Relaxed surfaces of CaCoZr2O6 (R-3)

Miller indices refer to the conventional cell with roughly a = 5.5 Å, c = 29.5 Å. A slab's termination, or an adsorbate's site, needn't be the most stable one. Unless it was free, the lattice is the bulk crystal's, which may come from another functional.

A (0001) slab (2 Ca, 2 Co, 12 O and 4 Zr atoms, net moment 6 μB), relaxed in r2SCAN:
20
Lattice="5.476 0 0 -2.738 4.7423 0 0 0 23.9788" pbc="T T F"
Co 0 0 8.041
O 0.872 1.629 8.351
O -1.763 3.173 8.351
O 0.891 4.683 8.351
Zr 2.738 1.581 9.211
Zr 0 3.162 9.629
O 2.119 0.088 10.626
O 4.341 1.791 10.626
O 1.754 2.864 10.626
Ca 0 0 11.531
Ca 2.738 1.581 12.448
O 0.619 1.493 13.353
O -1.754 3.459 13.353
O 1.135 4.532 13.353
Zr 0 3.162 14.349
Zr 0 0 14.767
O -0.891 1.64 15.627
O 1.763 3.151 15.627
O -0.872 4.694 15.627
Co 2.738 1.581 15.937

A (0001) slab with H2O added as an adsorbate (2 Ca, 2 Co, 2 H, 13 O and 4 Zr atoms, net moment 6 μB), relaxed in r2SCAN with the first 11 atoms held:
23
Lattice="5.476 0 0 -2.738 4.7423 0 0 0 23.9788" pbc="T T F"
Co 0 0 6.791
O 0.872 1.629 7.101
O -1.763 3.173 7.101
O 0.891 4.683 7.101
Zr 2.738 1.581 7.961
Zr 0 3.162 8.379
O 2.119 0.088 9.376
O 4.341 1.791 9.376
O 1.754 2.864 9.376
Ca 0 0 10.281
Ca 2.738 1.581 11.198
O 0.629 1.507 12.095
O -1.737 3.405 12.132
O 1.143 4.561 12.131
Zr 0.031 3.184 13.146
Zr -2.701 4.722 13.493
O -0.866 4.598 14.401
O 1.771 3.308 14.471
O -0.304 1.66 14.668
Co 1.666 1.588 15.229
H 4.069 1.591 15.761
O 3.299 1.403 16.411
H 3.397 0.459 16.587

A (0001) slab (2 Ca, 2 Co, 12 O and 4 Zr atoms, net moment 6 μB), relaxed in r2SCAN with the first 11 atoms held:
20
Lattice="5.476 0 0 -2.738 4.7423 0 0 0 23.9788" pbc="T T F"
Co 0 0 6.791
O 0.872 1.629 7.101
O -1.763 3.173 7.101
O 0.891 4.683 7.101
Zr 2.738 1.581 7.961
Zr 0 3.162 8.379
O 2.119 0.088 9.376
O 4.341 1.791 9.376
O 1.754 2.864 9.376
Ca 0 0 10.281
Ca 2.738 1.581 11.198
O 0.63 1.506 12.079
O -1.744 3.413 12.136
O 1.14 4.56 12.149
Zr 0.006 3.168 13.144
Zr -2.728 4.729 13.505
O -0.856 4.607 14.431
O 1.796 3.286 14.502
O -0.313 1.672 14.606
Co 1.615 1.58 15.1

A (0001) slab with NH3 added as an adsorbate (2 Ca, 2 Co, 3 H, 1 N, 12 O and 4 Zr atoms, net moment 6 μB), relaxed in r2SCAN with the first 11 atoms held:
24
Lattice="5.476 0 0 -2.738 4.7423 0 0 0 23.9788" pbc="T T F"
Co 0 0 6.791
O 0.872 1.629 7.101
O -1.763 3.173 7.101
O 0.891 4.683 7.101
Zr 2.738 1.581 7.961
Zr 0 3.162 8.379
O 2.119 0.088 9.376
O 4.341 1.791 9.376
O 1.754 2.864 9.376
Ca 0 0 10.281
Ca 2.738 1.581 11.198
O 0.629 1.493 12.112
O -1.744 3.433 12.114
O 1.129 4.551 12.117
Zr 0.021 3.166 13.126
Zr -2.713 4.736 13.508
O 1.788 3.168 14.368
O -0.863 4.664 14.386
O -0.809 1.626 14.485
Co 2.777 1.574 14.878
H 0.766 1.732 16.221
N 1.675 1.595 16.672
H 1.646 0.717 17.175
H 1.812 2.355 17.326

A (0001) slab (2 Ca, 2 Co, 12 O and 4 Zr atoms, net moment 6 μB), relaxed in HSE06+D4 with the first 11 atoms held:
20
Lattice="5.476 0 0 -2.738 4.7423 0 0 0 23.9788" pbc="T T F"
Co 0 0 6.791
O 0.872 1.629 7.101
O -1.763 3.173 7.101
O 0.891 4.683 7.101
Zr 2.738 1.581 7.961
Zr 0 3.162 8.379
O 2.119 0.088 9.376
O 4.341 1.791 9.376
O 1.754 2.864 9.376
Ca 0 0 10.281
Ca 2.738 1.581 11.198
O 0.638 1.496 12.11
O -1.76 3.44 12.112
O 1.123 4.547 12.111
Zr 0.003 3.162 13.104
Zr -2.734 4.741 13.497
O -0.865 1.635 14.359
O 1.761 3.173 14.355
O -0.885 4.675 14.357
Co 2.744 1.579 14.704

A (0001) slab with H2O added as an adsorbate (2 Ca, 2 Co, 2 H, 13 O and 4 Zr atoms, net moment 6 μB), relaxed in HSE06+D4 with the first 11 atoms held:
23
Lattice="5.476 0 0 -2.738 4.7423 0 0 0 23.9788" pbc="T T F"
Co 0 0 6.791
O 0.872 1.629 7.101
O -1.763 3.173 7.101
O 0.891 4.683 7.101
Zr 2.738 1.581 7.961
Zr 0 3.162 8.379
O 2.119 0.088 9.376
O 4.341 1.791 9.376
O 1.754 2.864 9.376
Ca 0 0 10.281
Ca 2.738 1.581 11.198
O 0.626 1.507 12.086
O -1.734 3.401 12.129
O 1.141 4.558 12.121
Zr 0.037 3.182 13.134
Zr -2.699 4.717 13.458
O 1.762 3.317 14.43
O -0.878 4.591 14.368
O -0.288 1.648 14.634
Co 1.706 1.587 15.205
H 4.123 1.583 15.708
O 3.35 1.412 16.366
H 3.44 0.476 16.568

A (0001) slab with NH3 added as an adsorbate (2 Ca, 2 Co, 3 H, 1 N, 12 O and 4 Zr atoms, net moment 6 μB), relaxed in HSE06+D4 with the first 11 atoms held:
24
Lattice="5.476 0 0 -2.738 4.7423 0 0 0 23.9788" pbc="T T F"
Co 0 0 6.791
O 0.872 1.629 7.101
O -1.763 3.173 7.101
O 0.891 4.683 7.101
Zr 2.738 1.581 7.961
Zr 0 3.162 8.379
O 2.119 0.088 9.376
O 4.341 1.791 9.376
O 1.754 2.864 9.376
Ca 0 0 10.281
Ca 2.738 1.581 11.198
O 0.626 1.495 12.102
O -1.741 3.432 12.106
O 1.131 4.551 12.108
Zr 0.023 3.167 13.106
Zr -2.712 4.737 13.477
O 1.788 3.177 14.327
O -0.866 4.659 14.345
O -0.797 1.623 14.454
Co 2.778 1.575 14.851
H 0.758 1.737 16.177
N 1.654 1.592 16.65
H 1.609 0.709 17.14
H 1.779 2.343 17.314
